Relaxed point defects in AgZn2BO4 (P21/c)

Each is one defect in a periodic cell, named by the atoms that it adds and removes. Nearby atoms may have rearranged, and its site needn't be the most stable one. Unless it was free, the lattice is the bulk crystal's, which may come from another functional.

One O vacancy (Ag16B16O63Zn32), relaxed in HSE06:
127
Lattice="5.9748 0 -10.5711 8.4592 -9.8336 -0.3123 -8.4592 -9.8336 0.3123" pbc="T T T"
O 7.389 -16.078 -10.541
O 7.322 -10.857 -10.542
O 7.414 -6.241 -10.529
Ag 5.082 -10.984 -10.283
Ag -1.339 -8.506 -10.285
Ag 5.066 -1.195 -10.314
O -1.149 -10.763 -10.218
Zn 12.36 -8.577 -9.144
Zn 3.871 -13.552 -8.867
Zn 3.889 -8.583 -8.893
Zn 3.887 -3.74 -8.842
Zn 7.887 -15.954 -8.705
Zn 7.903 -10.997 -8.724
Zn 7.898 -6.118 -8.688
O 10.825 -9.618 -8.562
O 3.619 -11.598 -8.475
B 10.863 -10.986 -8.549
Zn -0.543 -10.964 -8.412
O 2.315 -9.605 -8.361
O 3.62 -1.797 -8.403
O 9.705 -11.687 -8.339
B 2.385 -10.978 -8.34
O 1.243 -11.703 -8.152
O 3.559 -6.752 -8.192
O 2.338 -4.722 -8.178
O 3.563 -16.58 -8.147
O 2.359 -14.532 -8.119
O 9.665 -6.732 -8.062
B 2.369 -6.089 -8.061
B 2.376 -15.9 -8.019
O 7.751 -14.112 -7.983
O 7.766 -4.292 -7.939
B 6.579 -13.432 -7.754
O 7.74 -9.241 -7.823
O 1.202 -6.765 -7.765
O 6.6 -12.064 -7.679
B 6.568 -8.546 -7.655
B 6.593 -3.618 -7.735
O 5.386 -14.098 -7.64
O 5.352 -9.19 -7.597
O 6.616 -7.176 -7.573
O 5.394 -4.279 -7.576
O -1.852 -12.079 -7.41
O -0.684 -9.239 -7.402
Zn 9.537 -8.591 -7.417
B -1.85 -8.529 -7.25
O -3.076 -9.175 -7.159
O -1.819 -7.16 -7.213
Zn 1.07 -13.396 -7.101
Zn 1.054 -3.61 -7.136
Zn 5.092 -15.939 -6.997
Zn 5.063 -11.05 -6.98
Zn 1.151 -8.629 -7.032
Zn 5.081 -6.162 -6.988
Zn -3.368 -11.106 -6.691
O 10.154 -8.748 -5.613
Ag 3.976 -18.464 -5.506
Ag 3.196 -8.268 -5.383
Ag 4.022 -3.782 -5.355
O 4.285 -15.869 -5.262
Ag 3.909 -13.582 -5.349
O 1.537 -12.981 -5.313
O 4.327 -11.353 -5.273
Ag 2.016 -10.708 -5.297
O 4.223 -6.189 -5.27
O 1.569 -3.583 -5.288
Ag 1.744 -5.987 -5.176
Ag 1.979 -1.251 -5.195
Ag 2.037 -16.047 -5.009
O -4.088 -11.333 -4.959
Zn 9.358 -8.656 -3.877
Zn 0.987 -8.673 -3.709
Zn 0.917 -13.447 -3.603
Zn 4.914 -16.012 -3.46
Zn 4.907 -11.154 -3.475
Zn 4.905 -6.201 -3.471
Zn 0.9 -3.638 -3.506
O 9.052 -10.511 -3.258
O 7.838 -7.582 -3.318
O 0.642 -15.401 -3.14
B 7.842 -11.151 -3.126
Zn -3.544 -11.147 -3.14
O -0.576 -7.615 -3.123
B -0.585 -16.046 -3.006
B -0.564 -6.25 -2.971
O 0.643 -5.575 -3.029
O 0.599 -10.46 -2.932
O 6.677 -10.46 -2.938
O -1.745 -15.334 -2.849
O -0.6 -12.503 -2.813
B -0.596 -11.133 -2.812
O -0.647 -2.689 -2.847
O -1.776 -10.459 -2.65
O 4.785 -8.001 -2.672
O -1.73 -5.567 -2.735
O 4.752 -12.894 -2.485
B 3.627 -8.699 -2.462
O -3.662 -8.037 -2.502
O 2.435 -17.837 -2.416
O 3.659 -10.063 -2.36
O 2.411 -8.046 -2.401
O 3.65 -14.979 -2.307
B 3.599 -13.607 -2.311
O 3.638 -5.141 -2.334
B 3.596 -3.772 -2.319
O 2.371 -12.983 -2.16
O -3.711 -12.896 -2.2
B -4.838 -8.688 -2.215
Zn 6.571 -8.645 -2.161
O -4.83 -10.053 -2.087
O 2.375 -3.133 -2.14
Zn -1.857 -8.63 -1.929
Zn -1.923 -13.615 -1.845
Zn -1.933 -3.794 -1.816
Zn 2.103 -16.001 -1.731
Zn 2.111 -11.047 -1.71
Zn 2.125 -6.2 -1.723
Zn -6.352 -11.026 -1.368
O 7.093 -8.519 -0.328
Ag 0.894 -13.573 -0.247
Ag 0.949 -3.796 -0.219
O -1.376 -8.471 -0.089
Ag 1.098 -8.545 -0.068
Ag -1.132 -16.089 0.031
O -1.362 -13.854 -0.032
Ag -1.088 -6.214 0.037
O -1.319 -3.933 -0.006
